Relaxed structures: Fm-3m YP(100) on P21/c La2SiO5(10-1)

9 cells of YP(100) on 2 of La2SiO5(10-1), with [02-1] along [111]; the film is strained by +4.9% and −4.2% in the plane and +0.2% along its normal. The learned potential PET-MAD placed the film on the substrate, for up to three pairs of terminations. DFT then relaxed up to 6 Å on each side of the interface, with the rest of the substrate held and the rest of the film rigid, and the same atoms of each slab alone.

The interface (48 La, 120 O, 45 P, 24 Si and 45 Y atoms), relaxed in r2SCAN+rVV10:
282
Lattice="7.5015 9.6815 0 -7.5015 9.6815 0 0 0 44.8" pbc="T T F"
O 0.63 5.784 6.59
O 0.63 15.466 6.59
O -3.568 12.009 6.865
O 3.933 12.009 6.865
O -4.736 9.475 7.017
O 2.765 9.475 7.017
O -1.836 4.455 7.142
O -1.836 14.136 7.142
O -0.925 9.468 7.244
O 6.577 9.468 7.244
La 2.704 4.431 7.431
La 2.704 14.112 7.431
La 0.912 8.067 7.511
La 0.912 17.749 7.511
Si -0.514 5.23 7.631
Si -0.514 14.911 7.631
Si -4.394 10.903 7.724
Si 3.107 10.903 7.724
La -1.313 2.09 7.907
La -2.766 8.185 7.925
La 4.736 8.185 7.925
La -1.313 11.771 7.907
O -4.616 6.65 8.211
O 2.886 6.65 8.211
O -5.667 11.678 8.326
O 1.835 11.678 8.326
O 0.354 4.16 8.536
O -0.928 6.587 8.482
O 0.355 13.841 8.536
O -0.928 16.269 8.482
O -3.24 10.451 8.843
O 4.261 10.451 8.843
O 3.221 4.271 9.712
O 3.221 13.953 9.712
O -0.315 0.875 10.012
O 0.989 8.155 10.01
O -0.315 10.556 10.012
O 0.989 17.836 10.01
O -1.887 2.994 10.178
O -1.887 12.675 10.178
O -2.798 7.979 10.267
O 4.704 7.979 10.267
La 1.105 2.954 10.522
La 1.105 12.635 10.522
La -4.694 6.578 10.655
La 2.807 6.578 10.655
Si -3.17 13.412 10.804
Si 4.332 13.412 10.804
Si -6.937 9.488 10.875
Si 0.565 9.488 10.875
La -0.928 6.623 11.014
La -0.928 16.304 11.014
La -2.6 10.259 11.146
La 4.902 10.259 11.146
O 0.968 5.253 11.421
O 0.968 14.934 11.421
O -5.661 10.227 11.506
O 1.84 10.227 11.506
O -2.757 5.077 11.636
O -2.757 14.759 11.636
O -4.032 12.355 11.706
O 3.47 12.355 11.706
O -0.531 8.917 11.965
O -0.531 18.598 11.965
O 0.531 2.815 12.902
O 0.531 12.496 12.902
O -4.744 6.654 13.23
O 2.757 6.654 13.23
O -3.47 9.059 13.161
O 4.032 9.059 13.161
O -0.948 6.493 13.448
O -1.856 11.175 13.366
O 5.646 11.175 13.366
O -0.948 16.174 13.448
La -4.905 11.18 13.736
La 2.596 11.18 13.736
La 0.935 5.102 13.849
La 0.935 14.784 13.849
Si -0.585 2.261 13.982
Si -0.585 11.942 13.982
Si -4.335 8.004 14.069
Si 3.166 8.004 14.069
La -2.816 5.163 14.202
La -2.816 14.844 14.202
La -1.155 8.767 14.315
La 6.347 8.767 14.315
O 2.802 3.772 14.603
O 2.802 13.454 14.603
O -5.607 8.772 14.685
O 1.895 8.772 14.685
O -0.994 3.611 14.82
O -0.994 13.292 14.82
O 0.281 1.207 14.89
O 0.281 10.888 14.89
O -3.22 7.45 15.149
O 4.281 7.45 15.149
O -4.281 11.03 16.086
O 3.22 11.03 16.086
O -0.281 7.592 16.345
O -0.281 17.274 16.345
O 0.994 5.188 16.415
O 0.994 14.87 16.415
O -2.802 5.026 16.632
O -1.895 9.708 16.55
O 5.607 9.708 16.55
O -2.802 14.708 16.632
La -6.347 9.714 16.92
La 1.155 9.714 16.92
La 2.816 3.636 17.033
La 2.816 13.317 17.033
Si -3.166 10.476 17.166
Si 4.335 10.476 17.166
Si 0.585 6.538 17.253
Si 0.585 16.219 17.253
La -0.935 3.696 17.386
La -0.935 13.378 17.386
La -2.596 7.3 17.499
La 4.905 7.3 17.499
O 0.948 2.306 17.787
O 0.948 11.987 17.787
O -5.646 7.306 17.869
O 1.856 7.306 17.869
O -2.757 11.826 18.005
O 4.744 11.826 18.005
O -4.032 9.422 18.074
O 3.47 9.422 18.074
O -0.531 5.984 18.333
O -0.531 15.665 18.333
O -6.971 9.563 19.27
O 0.531 9.563 19.27
O 4.031 6.136 19.49
O 2.721 3.742 19.585
O -3.506 6.117 19.561
O 2.81 13.362 19.608
O -0.946 3.523 19.808
O -1.807 8.242 19.782
O 5.611 8.287 19.758
O -0.941 13.223 19.809
La -4.955 8.152 20.097
La 2.61 8.259 20.138
La 0.937 2.139 20.184
La 0.949 11.891 20.249
Si 3.139 5.106 20.394
Si -0.553 9.041 20.393
Si 6.907 9.016 20.365
Si 3.149 14.724 20.471
La -1.067 5.849 20.645
La -2.818 11.928 20.554
La 4.703 11.925 20.615
La -1.139 15.498 20.692
O 1.885 5.926 20.979
O -4.665 10.409 20.962
O 1.807 15.402 21.043
O 2.808 10.551 21.102
O -0.956 10.425 21.192
O 6.538 10.368 21.225
O 0.272 17.59 21.211
O 0.341 8.071 21.365
O -3.241 14.222 21.458
O -3.24 4.504 21.562
O -4.4 7.758 22.49
O 3.184 8.071 22.541
O -0.198 4.688 22.578
O 1.071 2.274 22.691
O -1.805 6.737 22.716
O -0.408 14.301 22.715
O -2.887 11.815 22.94
O -1.898 16.424 22.9
O 1.025 12.037 22.966
O 4.71 11.877 23.185
La -4.657 10.278 23.258
Si 0.789 3.701 23.423
La 1.233 6.844 23.421
Si -3.038 7.519 23.38
La 1.016 16.529 23.38
La 2.85 10.399 23.486
Si 4.421 7.612 23.554
La -0.907 10.458 23.713
Si 0.388 13.333 23.75
La -2.387 4.455 23.849
O 2.117 4.524 23.753
O -2.663 9.03 23.774
La 6.69 10.586 23.835
La -2.84 14.057 23.795
O -6.609 9.082 23.892
O 4.947 9.036 24.12
O 0.971 9.106 24.401
O 1.471 14.291 24.504
O 3.612 6.594 24.571
O -0.238 3.309 24.655
O -3.394 6.576 24.659
O -0.83 12.694 24.689
P 0.386 6.417 26.598
Y 0.911 9.102 26.721
P -4.452 12.861 26.671
Y 0.075 3.708 26.835
Y 3.333 6.002 26.784
Y -2.631 7.018 26.753
P -2.053 9.727 26.786
P 1.425 11.768 26.848
Y 1.708 14.489 26.75
P -1.278 15.12 26.767
P -0.415 1.029 26.926
P -2.864 4.255 26.855
P -5.53 7.551 26.853
Y -1.524 12.391 26.898
P 3.732 8.675 26.996
Y -0.882 17.76 27.037
Y -4.986 10.204 27.077
Y 4.204 11.284 27.148
Y 0.422 6.452 29.628
P 0.046 3.762 29.694
Y -2.898 4.325 29.707
P 3.33 5.907 29.669
P -2.492 6.995 29.652
Y -5.401 7.492 29.695
Y 3.721 8.589 29.748
P 0.828 9.124 29.69
Y -2.005 9.668 29.676
P -4.971 10.217 29.738
Y 1.268 11.82 29.685
P -1.62 12.371 29.705
Y -4.541 12.921 29.676
P 1.681 14.505 29.683
Y -1.23 15.052 29.675
Y -0.391 1.081 29.753
P 4.202 11.301 29.797
P -0.828 17.743 29.75
P -0.397 1.07 32.538
Y 0.02 3.759 32.538
P -2.897 4.297 32.538
Y 3.354 5.911 32.538
P 0.437 6.449 32.538
Y -2.48 6.986 32.538
P -5.398 7.524 32.538
P 3.771 8.6 32.538
Y 0.854 9.138 32.538
P -2.064 9.676 32.538
Y -4.981 10.214 32.538
Y 4.188 11.289 32.538
P 1.27 11.827 32.538
Y -1.647 12.365 32.538
P -4.564 12.903 32.538
Y 1.687 14.517 32.538
P -1.23 15.054 32.538
Y -0.813 17.744 32.538
Y -0.392 1.069 35.384
P 0.017 3.761 35.354
Y -2.892 4.296 35.384
P 3.351 5.913 35.354
Y 0.442 6.447 35.384
P -2.483 6.988 35.354
Y -5.393 7.523 35.384
Y 3.776 8.599 35.384
P 0.851 9.14 35.354
Y -2.059 9.675 35.384
P -4.984 10.216 35.354
P 4.185 11.291 35.354
Y 1.276 11.826 35.384
P -1.65 12.367 35.354
Y -4.559 12.902 35.384
P 1.684 14.518 35.354
Y -1.225 15.053 35.384
P -0.816 17.746 35.354
Y 0.023 3.759 38.105
Y 3.357 5.911 38.105
Y -2.478 6.986 38.105
Y 0.856 9.138 38.105
Y -4.978 10.213 38.105
Y 4.19 11.289 38.105
Y -1.644 12.365 38.105
Y 1.69 14.516 38.105
Y -0.811 17.744 38.105
P -0.392 1.071 38.233
P -2.893 4.298 38.233
P 0.441 6.449 38.233
P -5.393 7.525 38.233
P 3.775 8.601 38.233
P -2.059 9.676 38.233
P 1.275 11.828 38.233
P -4.56 12.904 38.233
P -1.226 15.055 38.233

The strained slab of Fm-3m YP(100) alone (45 P and 45 Y atoms), relaxed in r2SCAN+rVV10:
90
Lattice="7.5015 9.6815 0 -7.5015 9.6815 0 0 0 25.6" pbc="T T F"
P -0.398 1.063 7.104
P -2.899 4.291 7.104
P 0.435 6.442 7.104
P -5.399 7.518 7.104
P 3.769 8.594 7.104
P -2.065 9.669 7.104
P 1.269 11.821 7.104
P -4.566 12.896 7.104
P -1.232 15.048 7.104
Y 0.018 3.752 7.232
Y 3.352 5.903 7.232
Y -2.483 6.979 7.232
Y 0.851 9.13 7.232
Y -4.984 10.206 7.232
Y 4.185 11.282 7.232
Y -1.649 12.358 7.232
Y 1.685 14.509 7.232
Y -0.816 17.736 7.232
Y -0.401 1.062 9.954
P 0.014 3.754 9.983
Y -2.901 4.289 9.954
P 3.348 5.905 9.983
Y 0.433 6.441 9.954
P -2.486 6.981 9.983
Y -5.402 7.516 9.954
Y 3.767 8.592 9.954
P 0.848 9.133 9.983
Y -2.068 9.668 9.954
P -4.987 10.208 9.983
P 4.182 11.284 9.983
Y 1.266 11.819 9.954
P -1.653 12.36 9.983
Y -4.568 12.895 9.954
P 1.681 14.511 9.983
Y -1.234 15.046 9.954
P -0.819 17.738 9.983
P -0.401 1.063 12.801
Y 0.015 3.753 12.801
P -2.902 4.29 12.801
Y 3.349 5.904 12.801
P 0.432 6.442 12.801
Y -2.485 6.98 12.801
P -5.402 7.518 12.801
P 3.766 8.593 12.801
Y 0.849 9.131 12.801
P -2.068 9.669 12.801
Y -4.986 10.207 12.801
Y 4.183 11.283 12.801
P 1.266 11.82 12.801
Y -1.652 12.358 12.801
P -4.569 12.896 12.801
Y 1.682 14.51 12.801
P -1.235 15.048 12.801
Y -0.818 17.737 12.801
Y -0.396 1.062 15.646
P 0.013 3.755 15.617
Y -2.897 4.289 15.646
P 3.347 5.906 15.617
Y 0.437 6.441 15.646
P -2.488 6.982 15.617
Y -5.397 7.516 15.646
Y 3.771 8.592 15.646
P 0.846 9.133 15.617
Y -2.063 9.668 15.646
P -4.989 10.209 15.617
P 4.18 11.285 15.617
Y 1.271 11.819 15.646
P -1.654 12.36 15.617
Y -4.564 12.895 15.646
P 1.679 14.512 15.617
Y -1.23 15.046 15.646
P -0.821 17.739 15.617
Y 0.018 3.752 18.368
Y 3.352 5.904 18.368
Y -2.483 6.98 18.368
Y 0.851 9.131 18.368
Y -4.983 10.207 18.368
Y 4.186 11.283 18.368
Y -1.649 12.358 18.368
Y 1.685 14.51 18.368
Y -0.816 17.737 18.368
P -0.397 1.064 18.496
P -2.898 4.291 18.496
P 0.436 6.442 18.496
P -5.398 7.518 18.496
P 3.77 8.594 18.496
P -2.064 9.67 18.496
P 1.27 11.821 18.496
P -4.565 12.897 18.496
P -1.231 15.048 18.496
